Relaxed point defects in YPt5Al2 (I4/mmm)

Each is one defect in a periodic cell, named by the atoms that it adds and removes. Nearby atoms may have rearranged, and its site needn't be the most stable one. Unless it was free, the lattice is the bulk crystal's, which may come from another functional.

One interstitial H atom (Al4HPt10Y2), relaxed in r2SCAN with the lattice free:
17
Lattice="4.1267 4.1316 0.0129 2.0636 -2.042 7.531 0.0001 -0.0482 -15.0751" pbc="T T T"
Al 2.091 2.046 -11.299
Al 0.046 -0.007 -11.244
Pt 4.178 2.009 -9.776
Pt 2.126 -0.023 -9.708
H 4.173 2.753 -8.207
Y 2.102 2.068 -7.488
Pt 2.123 -0.005 -5.334
Pt 4.179 2.054 -5.315
Al 0.069 -0.003 -3.786
Al 2.113 2.029 -3.724
Pt 4.161 2.068 -2.153
Pt 2.109 -0.003 -2.13
Y 0.055 0.021 0.038
Pt 2.112 2.066 0.042
Pt 2.107 -1.961 0.162
Pt 2.107 0.024 2.208
Pt 4.165 2.085 2.244
